Relaxed point defects in Cr (Pm-3n)

Each is one defect in a periodic cell, named by the atoms that it adds and removes. Nearby atoms may have rearranged, and its site needn't be the most stable one. Unless it was free, the lattice is the bulk crystal's, which may come from another functional.

Cu in place of one Cr atom (Cr71Cu), relaxed in r2SCAN:
72
Lattice="0 -4.5087 -9.0174 -9.0174 0 4.5087 -4.5087 9.0174 0" pbc="T T T"
Cr -4.51 2.249 -7.888
Cr -2.253 -2.256 -6.764
Cr -5.637 -0.002 -6.766
Cr -3.381 -0.003 -6.763
Cr -6.765 2.255 -6.763
Cr -7.903 4.508 -6.753
Cr -5.641 4.508 -6.759
Cr -4.506 -2.254 -5.637
Cr -9.017 2.247 -5.63
Cr -4.509 2.243 -5.633
Cr -6.758 -3.379 -4.507
Cr -6.752 -1.124 -4.508
Cr -2.255 -1.128 -4.511
Cr -9.016 -0.022 -4.504
Cr -4.509 0.001 -4.508
Cr -11.262 1.114 -4.508
Cr -6.766 1.118 -4.51
Cr -2.251 1.128 -4.511
Cr -11.268 3.377 -4.508
Cr -6.768 3.382 -4.51
Cr -9.04 4.504 -4.507
Cr -4.514 4.507 -4.531
Cr -6.77 5.63 -4.508
Cr -9.017 -2.251 -3.377
Cr -4.507 -2.257 -3.381
Cr -9.018 2.249 -3.382
Cr -4.508 2.257 -3.391
Cr -4.51 6.753 -3.395
Cr -6.764 -2.255 -2.253
Cr -5.626 -0.001 -2.252
Cr -3.385 0.001 -2.266
Cr -1.13 0.002 -2.259
Cr -11.272 2.253 -2.255
Cr -6.763 2.254 -2.254
Cr -2.254 2.256 -2.253
Cr -7.9 4.51 -2.257
Cr -5.636 4.51 -2.259
Cr -3.387 4.508 -2.262
Cr -6.762 6.763 -2.256
Cr -10.139 0.001 -2.247
Cr -7.89 -0.001 -2.249
Cr -12.396 4.507 -2.249
Cr -10.141 4.508 -2.243
Cr -9.017 -2.244 -1.114
Cr -9.018 2.252 -1.118
Cr -4.508 2.259 -1.127
Cr -9.019 6.766 -1.128
Cr -4.509 6.759 -1.132
Cr -6.756 -1.122 -0.001
Cr -9.012 0.001 0.022
Cr -4.486 0.005 -0.001
Cu 0 0 0
Cr -6.758 1.127 0.001
Cr -2.258 1.132 -0.001
Cr -11.275 3.381 0.002
Cr -6.761 3.391 0.001
Cr -2.264 3.395 -0.001
Cr -9.017 4.508 -0.001
Cr -4.51 4.531 -0.005
Cr -11.272 5.637 0.003
Cr -6.774 5.633 -0.001
Cr -6.768 7.888 -0.002
Cr -9.017 2.266 1.124
Cr -4.509 2.262 1.122
Cr -9.02 6.763 1.128
Cr -5.623 0.001 2.244
Cr -7.885 0.001 2.251
Cr -6.761 2.253 2.255
Cr -10.145 4.511 2.254
Cr -7.889 4.511 2.257
Cr -11.273 6.764 2.256
Cr -9.016 2.259 3.379

Rh in place of one Cr atom (Cr71Rh), relaxed in r2SCAN:
72
Lattice="0 -4.5087 -9.0174 -9.0174 0 4.5087 -4.5087 9.0174 0" pbc="T T T"
Cr -4.511 2.22 -7.873
Cr -2.253 -2.256 -6.764
Cr -5.636 -0.007 -6.764
Cr -3.38 -0.008 -6.765
Cr -6.762 2.255 -6.764
Cr -7.893 4.508 -6.755
Cr -5.654 4.507 -6.73
Cr -4.501 -2.257 -5.637
Cr -4.507 2.244 -5.634
Cr -9.01 2.254 -5.635
Cr -6.728 -3.365 -4.506
Cr -6.752 -1.125 -4.51
Cr -2.252 -1.128 -4.516
Cr -9.016 -0.009 -4.505
Cr -4.507 -0.002 -4.511
Cr -11.264 1.124 -4.508
Cr -6.76 1.123 -4.51
Cr -2.253 1.128 -4.516
Cr -11.238 3.363 -4.507
Cr -6.763 3.378 -4.503
Cr -9.027 4.505 -4.507
Cr -4.513 4.507 -4.518
Cr -6.763 5.635 -4.501
Cr -4.502 -2.255 -3.381
Cr -9.016 -2.221 -3.363
Cr -9.011 2.255 -3.378
Cr -4.507 2.252 -3.386
Cr -4.509 6.755 -3.384
Cr -6.764 -2.255 -2.255
Cr -10.144 0.007 -2.254
Cr -7.886 0.006 -2.255
Cr -5.631 -0.002 -2.257
Cr -3.383 -0.001 -2.265
Cr -1.144 0.002 -2.289
Cr -11.272 2.255 -2.255
Cr -6.763 2.254 -2.254
Cr -2.254 2.254 -2.253
Cr -7.895 4.51 -2.252
Cr -5.64 4.503 -2.254
Cr -3.382 4.501 -2.254
Cr -6.762 6.764 -2.254
Cr -12.382 4.506 -2.22
Cr -10.143 4.51 -2.244
Cr -9.017 -2.246 -1.124
Cr -9.019 2.257 -1.123
Cr -4.515 2.254 -1.131
Cr -4.51 6.73 -1.146
Cr -9.024 6.764 -1.128
Cr -6.763 -1.127 -0.007
Cr -9.013 0.001 0.009
Cr -4.499 0.004 -0.001
Rh 0 0 0
Cr -6.763 1.131 -0.006
Cr -2.288 1.146 -0.001
Cr -11.273 3.381 0.007
Cr -6.766 3.386 0.002
Cr -2.262 3.384 -0.001
Cr -9.019 4.511 0.002
Cr -4.51 4.518 -0.004
Cr -11.274 5.637 0.008
Cr -6.774 5.634 0.001
Cr -6.798 7.873 -0.002
Cr -9.019 2.265 1.125
Cr -4.516 2.254 1.127
Cr -9.025 6.765 1.128
Cr -7.872 0.001 2.221
Cr -5.633 0.001 2.246
Cr -6.764 2.253 2.255
Cr -10.146 4.516 2.257
Cr -7.89 4.516 2.255
Cr -11.273 6.764 2.256
Cr -9.015 2.289 3.365

Ge in place of one Cr atom (Cr71Ge), relaxed in r2SCAN:
72
Lattice="0 -4.5087 -9.0174 -9.0174 0 4.5087 -4.5087 9.0174 0" pbc="T T T"
Cr -4.509 2.24 -7.871
Cr -2.258 -2.251 -6.759
Cr -5.636 -0.002 -6.763
Cr -3.381 -0.002 -6.761
Cr -6.768 2.25 -6.759
Cr -7.906 4.508 -6.755
Cr -5.655 4.509 -6.748
Cr -4.507 -2.252 -5.637
Cr -9.017 2.249 -5.631
Cr -4.508 2.248 -5.625
Cr -6.748 -3.362 -4.509
Cr -6.757 -1.117 -4.51
Cr -2.257 -1.128 -4.511
Cr -9.016 -0.006 -4.508
Cr -4.511 0.003 -4.506
Cr -11.264 1.111 -4.508
Cr -6.763 1.124 -4.51
Cr -2.255 1.128 -4.511
Cr -11.257 3.362 -4.509
Cr -6.766 3.385 -4.508
Cr -9.023 4.508 -4.508
Cr -4.509 4.508 -4.514
Cr -6.768 5.631 -4.508
Cr -4.507 -2.254 -3.381
Cr -9.017 -2.239 -3.362
Cr -9.017 2.251 -3.385
Cr -4.507 2.255 -3.385
Cr -4.509 6.755 -3.398
Cr -7.893 0.001 -2.251
Cr -5.632 -0.002 -2.254
Cr -3.392 -0.001 -2.26
Cr -1.147 0 -2.269
Cr -11.268 2.25 -2.25
Cr -6.763 2.254 -2.254
Cr -2.258 2.259 -2.258
Cr -7.894 4.51 -2.255
Cr -5.633 4.508 -2.257
Cr -3.386 4.508 -2.259
Cr -6.767 6.759 -2.259
Cr -6.759 -2.251 -2.25
Cr -10.14 0.001 -2.249
Cr -12.379 4.509 -2.24
Cr -10.134 4.51 -2.248
Cr -9.017 -2.247 -1.111
Cr -9.019 2.254 -1.124
Cr -4.509 2.257 -1.124
Cr -4.509 6.748 -1.146
Cr -9.019 6.763 -1.128
Cr -6.758 -1.122 -0.001
Cr -9.017 0.001 0.006
Cr -4.503 0.001 -0.001
Ge 0 0 0
Cr -6.76 1.124 -0.001
Cr -2.27 1.146 0
Cr -11.271 3.381 0.002
Cr -6.763 3.385 0.002
Cr -2.262 3.398 -0.001
Cr -9.015 4.506 -0.003
Cr -4.51 4.514 -0.001
Cr -11.269 5.637 0.002
Cr -6.769 5.625 0.001
Cr -6.778 7.871 0
Cr -9.018 2.26 1.117
Cr -4.509 2.259 1.122
Cr -9.019 6.761 1.128
Cr -7.871 0 2.239
Cr -5.62 0.001 2.247
Cr -6.758 2.258 2.251
Cr -10.145 4.511 2.252
Cr -7.89 4.511 2.254
Cr -11.268 6.759 2.251
Cr -9.017 2.269 3.362

Hg in place of one Cr atom (Cr71Hg), relaxed in r2SCAN:
72
Lattice="0 -4.5087 -9.0174 -9.0174 0 4.5087 -4.5087 9.0174 0" pbc="T T T"
Cr -4.511 2.166 -7.858
Cr -2.253 -2.256 -6.765
Cr -5.641 -0.017 -6.762
Cr -3.377 -0.017 -6.764
Cr -6.763 2.254 -6.761
Cr -7.905 4.509 -6.745
Cr -5.667 4.506 -6.675
Cr -4.492 -2.255 -5.641
Cr -4.506 2.233 -5.627
Cr -9.002 2.254 -5.635
Cr -6.675 -3.35 -4.507
Cr -6.741 -1.119 -4.512
Cr -2.253 -1.132 -4.525
Cr -9.013 0.009 -4.507
Cr -4.506 -0.003 -4.512
Cr -11.253 1.113 -4.509
Cr -6.757 1.12 -4.513
Cr -2.255 1.132 -4.526
Cr -11.184 3.351 -4.506
Cr -6.761 3.376 -4.494
Cr -9.008 4.507 -4.505
Cr -4.51 4.505 -4.5
Cr -6.763 5.635 -4.493
Cr -4.492 -2.253 -3.377
Cr -9.015 -2.167 -3.351
Cr -4.504 2.249 -3.389
Cr -9.003 2.257 -3.376
Cr -4.509 6.745 -3.396
Cr -6.763 -2.252 -2.255
Cr -10.143 0.016 -2.254
Cr -7.885 0.014 -2.257
Cr -5.629 -0.005 -2.26
Cr -3.39 -0.003 -2.276
Cr -1.159 0.002 -2.343
Cr -11.27 2.255 -2.254
Cr -6.763 2.254 -2.254
Cr -2.256 2.254 -2.255
Cr -5.641 4.494 -2.252
Cr -3.383 4.493 -2.255
Cr -6.763 6.761 -2.254
Cr -12.367 4.507 -2.166
Cr -10.136 4.512 -2.233
Cr -7.897 4.513 -2.249
Cr -4.511 6.675 -1.158
Cr -9.017 -2.236 -1.113
Cr -9.022 2.26 -1.12
Cr -4.523 2.252 -1.133
Cr -9.034 6.762 -1.132
Cr -6.763 -1.126 -0.016
Cr -9.016 0.004 -0.009
Cr -4.518 0.001 -0.004
Hg 0 0 0
Cr -6.765 1.133 -0.014
Cr -2.342 1.158 -0.002
Cr -11.271 3.377 0.017
Cr -6.769 3.389 0.005
Cr -2.273 3.396 0
Cr -9.02 4.512 0.003
Cr -4.513 4.5 -0.001
Cr -11.273 5.641 0.017
Cr -6.785 5.627 0.003
Cr -6.851 7.858 -0.002
Cr -9.02 2.276 1.119
Cr -4.524 2.255 1.126
Cr -9.034 6.764 1.132
Cr -7.859 0.002 2.167
Cr -5.621 0 2.236
Cr -6.763 2.255 2.252
Cr -10.149 4.525 2.255
Cr -7.885 4.526 2.253
Cr -11.273 6.765 2.256
Cr -9.015 2.343 3.35

Zr in place of one Cr atom (Cr71Zr), relaxed in r2SCAN:
72
Lattice="0 -4.5087 -9.0174 -9.0174 0 4.5087 -4.5087 9.0174 0" pbc="T T T"
Cr -4.517 2.202 -7.906
Cr -2.258 -2.252 -6.759
Cr -5.637 -0.022 -6.76
Cr -3.401 -0.034 -6.758
Cr -6.764 2.234 -6.763
Cr -7.902 4.502 -6.765
Cr -5.794 4.505 -6.765
Cr -4.508 -2.268 -5.642
Cr -4.517 2.202 -5.612
Cr -9.012 2.257 -5.638
Cr -6.759 -3.362 -4.56
Cr -11.266 3.362 -4.558
Cr -6.764 -1.12 -4.519
Cr -2.259 -1.124 -4.508
Cr -9.017 0.01 -4.506
Cr -4.509 -0.011 -4.506
Cr -11.271 1.12 -4.505
Cr -6.767 1.126 -4.51
Cr -2.254 1.122 -4.501
Cr -6.773 3.377 -4.499
Cr -9.025 4.509 -4.525
Cr -6.774 5.641 -4.495
Cr -4.553 4.509 -4.414
Cr -9.027 -2.203 -3.402
Cr -4.499 -2.245 -3.391
Cr -4.507 2.246 -3.372
Cr -9.007 2.258 -3.389
Cr -4.508 6.774 -3.38
Cr -6.72 -2.155 -2.259
Cr -10.15 0.014 -2.252
Cr -7.9 0.034 -2.26
Cr -5.639 0.008 -2.26
Cr -3.38 0.003 -2.255
Cr -1.136 0.001 -2.261
Cr -6.756 2.269 -2.255
Zr -12.4 4.509 -2.253
Cr -9.987 4.514 -2.252
Cr -7.876 4.516 -2.252
Cr -6.758 6.764 -2.254
Cr -11.228 2.162 -2.249
Cr -2.254 2.258 -2.242
Cr -5.592 4.511 -2.247
Cr -3.369 4.507 -2.219
Cr -9.025 -2.203 -1.11
Cr -9.005 2.258 -1.119
Cr -4.509 2.251 -1.122
Cr -9.005 6.776 -1.121
Cr -4.508 6.758 -1.128
Cr -0.047 -0.001 -0.1
Cr -6.762 -1.119 -0.008
Cr -9.017 0.011 -0.009
Cr -4.514 -0.001 -0.004
Cr -6.763 1.133 -0.017
Cr -2.268 1.131 -0.008
Cr -6.76 3.384 -0.002
Cr -2.26 3.38 0.012
Cr -9.014 4.513 0.014
Cr -4.508 4.495 0.016
Cr -6.765 5.628 -0.001
Cr -6.773 7.879 -0.011
Cr -11.264 3.366 0.056
Cr -11.263 5.654 0.054
Cr -4.512 2.239 1.125
Cr -9.012 2.253 1.126
Cr -9.012 6.765 1.128
Cr -7.876 0.001 2.219
Cr -5.67 -0.003 2.231
Cr -6.765 2.253 2.239
Cr -10.126 4.506 2.277
Cr -7.893 4.506 2.252
Cr -11.269 6.757 2.254
Cr -9.019 2.259 3.376

Ni in place of one Cr atom (Cr71Ni), relaxed in r2SCAN:
72
Lattice="0 -4.5087 -9.0174 -9.0174 0 4.5087 -4.5087 9.0174 0" pbc="T T T"
Cr -4.51 2.259 -7.89
Cr -2.252 -2.256 -6.765
Cr -5.635 0 -6.766
Cr -3.382 -0.001 -6.763
Cr -6.763 2.257 -6.765
Cr -7.9 4.508 -6.756
Cr -5.638 4.508 -6.77
Cr -4.508 -2.255 -5.636
Cr -9.018 2.249 -5.631
Cr -4.509 2.246 -5.634
Cr -6.767 -3.381 -4.507
Cr -6.755 -1.125 -4.508
Cr -2.254 -1.127 -4.51
Cr -9.017 -0.027 -4.503
Cr -4.509 0.001 -4.508
Cr -11.264 1.118 -4.508
Cr -6.766 1.118 -4.51
Cr -2.251 1.126 -4.509
Cr -11.279 3.379 -4.508
Cr -6.768 3.382 -4.511
Cr -9.044 4.503 -4.509
Cr -4.515 4.509 -4.536
Cr -6.769 5.631 -4.509
Cr -9.017 -2.261 -3.379
Cr -4.508 -2.258 -3.382
Cr -9.02 2.25 -3.382
Cr -4.508 2.257 -3.39
Cr -4.51 6.756 -3.391
Cr -6.765 -2.256 -2.254
Cr -5.627 -0.001 -2.252
Cr -3.384 0.001 -2.262
Cr -11.274 2.254 -2.257
Cr -6.763 2.254 -2.254
Cr -2.253 2.255 -2.252
Cr -12.399 4.507 -2.259
Cr -7.899 4.51 -2.257
Cr -5.635 4.511 -2.259
Cr -3.386 4.509 -2.26
Cr -6.761 6.765 -2.255
Cr -10.14 -0.001 -2.249
Cr -7.891 -0.002 -2.25
Cr -1.127 0.002 -2.25
Cr -10.142 4.508 -2.246
Cr -9.017 -2.247 -1.118
Cr -9.018 2.252 -1.118
Cr -4.506 2.259 -1.126
Cr -9.018 6.766 -1.126
Cr -4.509 6.77 -1.13
Cr -6.757 -1.122 0.001
Cr -9.011 0 0.027
Cr -4.482 0.006 0
Ni 0 0 0
Cr -6.759 1.126 0.002
Cr -2.248 1.13 -0.001
Cr -11.275 3.382 0
Cr -6.76 3.39 0.001
Cr -2.262 3.391 -0.001
Cr -9.017 4.508 -0.001
Cr -4.509 4.536 -0.006
Cr -11.272 5.636 0.001
Cr -6.771 5.634 -0.001
Cr -6.759 7.89 -0.002
Cr -9.017 2.262 1.125
Cr -4.508 2.26 1.122
Cr -9.019 6.763 1.127
Cr -5.627 0.001 2.247
Cr -7.888 0.001 2.261
Cr -6.763 2.252 2.256
Cr -10.144 4.51 2.255
Cr -7.891 4.509 2.258
Cr -11.274 6.765 2.256
Cr -9.016 2.25 3.381

Al in place of one Cr atom (AlCr71), relaxed in r2SCAN:
72
Lattice="0 -4.5087 -9.0174 -9.0174 0 4.5087 -4.5087 9.0174 0" pbc="T T T"
Cr -4.509 2.233 -7.873
Cr -2.256 -2.253 -6.762
Cr -5.637 -0.005 -6.762
Cr -3.38 -0.004 -6.762
Cr -6.766 2.252 -6.761
Cr -7.904 4.508 -6.757
Cr -5.652 4.509 -6.741
Cr -4.504 -2.253 -5.637
Cr -4.508 2.249 -5.628
Cr -9.014 2.251 -5.631
Cr -6.741 -3.365 -4.509
Cr -6.757 -1.119 -4.51
Cr -2.255 -1.128 -4.513
Cr -9.016 0.001 -4.509
Cr -4.51 0.002 -4.507
Cr -11.265 1.113 -4.508
Cr -6.762 1.123 -4.511
Cr -2.255 1.128 -4.513
Cr -11.25 3.365 -4.509
Cr -6.764 3.384 -4.506
Cr -9.017 4.509 -4.508
Cr -4.509 4.508 -4.508
Cr -6.766 5.631 -4.505
Cr -4.504 -2.254 -3.38
Cr -9.017 -2.232 -3.365
Cr -9.015 2.253 -3.384
Cr -4.506 2.253 -3.386
Cr -4.509 6.757 -3.395
Cr -6.761 -2.252 -2.252
Cr -10.14 0.003 -2.251
Cr -7.893 0.003 -2.253
Cr -5.632 -0.002 -2.256
Cr -3.389 -0.001 -2.26
Cr -1.144 0 -2.276
Cr -11.27 2.252 -2.252
Cr -6.763 2.254 -2.254
Cr -2.256 2.257 -2.256
Cr -7.894 4.511 -2.253
Cr -5.634 4.506 -2.256
Cr -3.386 4.505 -2.258
Cr -6.765 6.761 -2.257
Cr -12.382 4.509 -2.233
Cr -10.137 4.51 -2.249
Cr -9.017 -2.248 -1.113
Cr -9.02 2.256 -1.123
Cr -4.511 2.256 -1.125
Cr -4.509 6.741 -1.143
Cr -9.022 6.762 -1.128
Cr -6.76 -1.123 -0.003
Cr -9.017 0.001 -0.001
Cr -4.509 0 -0.001
Al 0 0 0
Cr -6.762 1.125 -0.003
Cr -2.277 1.143 0
Cr -11.271 3.38 0.005
Cr -6.764 3.386 0.002
Cr -2.261 3.395 -0.001
Cr -9.016 4.507 -0.002
Cr -4.51 4.508 0
Cr -11.271 5.637 0.004
Cr -6.769 5.628 0.001
Cr -6.785 7.873 0
Cr -9.019 2.26 1.119
Cr -4.512 2.258 1.123
Cr -9.022 6.762 1.128
Cr -7.874 0 2.232
Cr -5.622 0.001 2.248
Cr -6.76 2.256 2.252
Cr -10.146 4.513 2.253
Cr -7.889 4.513 2.254
Cr -11.27 6.762 2.253
Cr -9.017 2.276 3.365

Ga in place of one Cr atom (Cr71Ga), relaxed in r2SCAN:
72
Lattice="0 -4.5087 -9.0174 -9.0174 0 4.5087 -4.5087 9.0174 0" pbc="T T T"
Cr -4.509 2.235 -7.874
Cr -2.256 -2.253 -6.761
Cr -5.637 -0.004 -6.763
Cr -3.38 -0.004 -6.762
Cr -6.767 2.252 -6.76
Cr -7.906 4.508 -6.754
Cr -5.653 4.508 -6.743
Cr -4.505 -2.253 -5.637
Cr -9.015 2.249 -5.631
Cr -4.508 2.246 -5.628
Cr -6.744 -3.365 -4.508
Cr -6.755 -1.119 -4.509
Cr -2.256 -1.128 -4.512
Cr -9.016 -0.007 -4.507
Cr -4.51 0.002 -4.507
Cr -11.263 1.111 -4.508
Cr -6.763 1.121 -4.511
Cr -2.254 1.129 -4.513
Cr -11.252 3.364 -4.508
Cr -6.766 3.383 -4.507
Cr -9.025 4.507 -4.507
Cr -4.51 4.507 -4.516
Cr -6.769 5.631 -4.506
Cr -4.505 -2.254 -3.38
Cr -9.017 -2.235 -3.364
Cr -9.015 2.251 -3.383
Cr -4.507 2.254 -3.388
Cr -4.509 6.754 -3.397
Cr -6.761 -2.252 -2.251
Cr -7.892 0.002 -2.251
Cr -5.63 -0.002 -2.254
Cr -3.389 -0.001 -2.263
Cr -1.144 0 -2.274
Cr -11.269 2.251 -2.252
Cr -6.763 2.254 -2.254
Cr -2.257 2.258 -2.257
Cr -7.896 4.511 -2.254
Cr -5.634 4.507 -2.258
Cr -3.387 4.506 -2.26
Cr -6.766 6.76 -2.258
Cr -10.139 0.003 -2.249
Cr -12.382 4.508 -2.235
Cr -10.137 4.509 -2.246
Cr -9.017 -2.245 -1.111
Cr -9.019 2.254 -1.121
Cr -4.511 2.258 -1.126
Cr -4.509 6.743 -1.144
Cr -9.021 6.763 -1.129
Cr -6.758 -1.122 -0.003
Cr -9.016 0.002 0.007
Cr -4.501 0.001 -0.002
Ga 0 0 0
Cr -6.76 1.126 -0.002
Cr -2.274 1.144 0
Cr -11.272 3.38 0.004
Cr -6.763 3.388 0.002
Cr -2.263 3.397 -0.001
Cr -9.016 4.507 -0.002
Cr -4.51 4.516 -0.001
Cr -11.27 5.637 0.004
Cr -6.771 5.628 0.001
Cr -6.782 7.874 0
Cr -9.018 2.263 1.119
Cr -4.511 2.26 1.122
Cr -9.021 6.762 1.128
Cr -7.873 0 2.235
Cr -5.62 0.001 2.245
Cr -6.759 2.257 2.252
Cr -10.146 4.512 2.253
Cr -7.889 4.513 2.254
Cr -11.27 6.761 2.253
Cr -9.017 2.274 3.365
